Relaxed point defects in FeCo6 (C2/m)

Each is one defect in a periodic cell, named by the atoms that it adds and removes. Nearby atoms may have rearranged, and its site needn't be the most stable one. Unless it was free, the lattice is the bulk crystal's, which may come from another functional.

Si in place of one Fe atom (Co66Fe10Si, net moment 154.2 μB), relaxed in r2SCAN:
77
Lattice="7.947 -3.9687 4.6613 -8.9106 0 4.6135 -4.2144 -9.9217 -0.0119" pbc="T T T"
Si -4.211 -9.919 -0.01
Co -1.882 -5.952 0.663
Co -1.888 -1.988 0.664
Co -3.743 -7.956 1.307
Co -3.739 -3.965 1.317
Co 0.471 -1.962 1.319
Co -5.608 -9.92 1.936
Co -1.409 -7.936 1.967
Co -5.62 -5.953 1.955
Co -1.407 -3.965 1.969
Co 2.806 -1.981 1.98
Co -7.493 -7.939 2.649
Co -3.279 -9.92 2.669
Co 0.933 -7.935 2.672
Co -3.283 -5.958 2.657
Co 0.932 -3.958 2.669
Co -3.279 -1.981 2.661
Co -9.379 -9.92 3.284
Co -0.948 -9.92 3.306
Co -5.163 -7.935 3.295
Co 3.264 -7.936 3.32
Co -0.951 -5.951 3.308
Co -5.166 -3.965 3.297
Co 3.268 -3.967 3.324
Co -0.949 -1.983 3.307
Co -7.019 -9.921 3.947
Co -2.811 -11.904 3.965
Co 1.408 -9.922 3.976
Co -2.811 -7.935 3.963
Co -7.024 -5.951 3.954
Co 1.402 -5.948 3.977
Co -2.812 -3.971 3.967
Co 5.641 -3.966 3.997
Co -7.018 -1.988 3.952
Fe -0.478 -11.907 4.638
Fe -4.695 -9.92 4.626
Fe 3.736 -9.921 4.65
Fe -8.907 -7.938 4.616
Fe -0.478 -7.935 4.638
Fe -4.693 -5.952 4.627
Fe 3.735 -5.949 4.649
Fe -8.908 -3.965 4.615
Fe -0.476 -3.967 4.639
Fe -4.694 -1.98 4.628
Co 1.846 -11.899 5.313
Co -10.812 -9.921 5.268
Co -2.36 -9.917 5.299
Co -6.573 -7.938 5.288
Co 1.853 -7.936 5.311
Co -2.36 -5.953 5.302
Co -6.58 -3.964 5.29
Co 1.847 -3.966 5.319
Co -2.361 -1.983 5.3
Co -8.44 -9.92 5.941
Co -8.435 -5.95 5.945
Co -4.222 -11.904 5.958
Co -0.006 -9.922 5.969
Co -4.221 -7.937 5.957
Co -0.008 -5.951 5.969
Co -4.224 -3.967 5.96
Co 4.208 -3.967 5.981
Co -1.892 -11.906 6.605
Co -6.105 -9.929 6.595
Co -1.888 -7.929 6.608
Co -6.105 -5.951 6.593
Co 2.322 -5.948 6.616
Co -1.893 -3.967 6.596
Co -7.977 -11.905 7.285
Co -3.765 -9.923 7.297
Co 0.448 -7.933 7.31
Co -3.762 -5.951 7.298
Co 0.437 -3.967 7.329
Co -5.643 -11.924 7.945
Co -1.432 -9.921 7.948
Co -1.428 -5.93 7.959
Co -3.285 -11.899 8.601
Co -3.289 -7.935 8.601

Si in place of one Co atom (Co65Fe11Si, net moment 155.1 μB), relaxed in r2SCAN:
77
Lattice="7.947 -3.9687 4.6613 -8.9106 0 4.6135 -4.2144 -9.9217 -0.0119" pbc="T T T"
Co -1.883 -5.952 0.663
Co -1.884 -1.984 0.66
Co -3.748 -7.931 1.32
Co -3.742 -3.966 1.321
Co 0.465 -1.988 1.33
Co -5.622 -9.92 1.955
Co -1.411 -7.946 1.965
Co -5.622 -5.95 1.956
Co -1.408 -3.967 1.965
Co 2.802 -1.972 1.976
Co -3.261 -9.92 2.637
Co -7.5 -7.937 2.648
Co 0.936 -7.936 2.674
Co -3.278 -5.952 2.66
Co 0.936 -3.966 2.673
Co -3.285 -1.979 2.66
Co -9.382 -9.921 3.289
Co -0.939 -9.919 3.324
Co -5.163 -7.936 3.296
Co 3.265 -7.933 3.321
Co -0.952 -5.948 3.311
Co -5.168 -3.962 3.299
Co 3.264 -3.969 3.321
Co -0.949 -1.982 3.307
Co -2.81 -11.905 3.965
Co -7.018 -9.919 3.953
Co 1.409 -9.919 3.978
Co -2.81 -7.936 3.966
Co -7.027 -5.954 3.955
Co 1.401 -5.952 3.978
Co -2.814 -3.963 3.967
Co 5.622 -3.967 3.995
Co -7.023 -1.961 3.965
Fe -0.48 -11.907 4.637
Fe -4.686 -9.92 4.617
Fe 3.74 -9.92 4.648
Fe -8.909 -7.937 4.615
Fe -0.48 -7.933 4.637
Fe -4.695 -5.95 4.626
Fe 3.733 -5.949 4.649
Fe -8.906 -3.968 4.611
Fe -0.481 -3.969 4.637
Fe -4.695 -1.981 4.627
Fe 7.945 -3.967 4.66
Co 1.851 -11.902 5.311
Si -10.742 -9.92 5.279
Co -2.362 -9.92 5.298
Co -6.579 -7.938 5.288
Co 1.854 -7.935 5.311
Co -2.365 -5.951 5.299
Co -6.58 -3.966 5.288
Co 1.851 -3.967 5.313
Co -2.366 -1.98 5.3
Co -8.441 -9.92 5.944
Co -8.442 -5.955 5.947
Co -4.222 -11.901 5.957
Co -0.007 -9.918 5.969
Co -4.22 -7.936 5.956
Co -0.008 -5.954 5.973
Co -4.226 -3.963 5.959
Co 4.207 -3.966 5.978
Co -1.892 -11.905 6.603
Co -6.095 -9.919 6.59
Co -1.89 -7.937 6.605
Co -6.106 -5.951 6.592
Co 2.321 -5.951 6.616
Co -1.893 -3.967 6.606
Co -7.975 -11.903 7.288
Co -3.764 -9.922 7.3
Co 0.451 -7.936 7.31
Co -3.764 -5.952 7.298
Co 0.442 -3.967 7.3
Co -5.646 -11.904 7.934
Co -1.437 -9.926 7.947
Co -1.433 -5.953 7.945
Co -3.289 -11.926 8.614
Co -3.293 -7.936 8.603
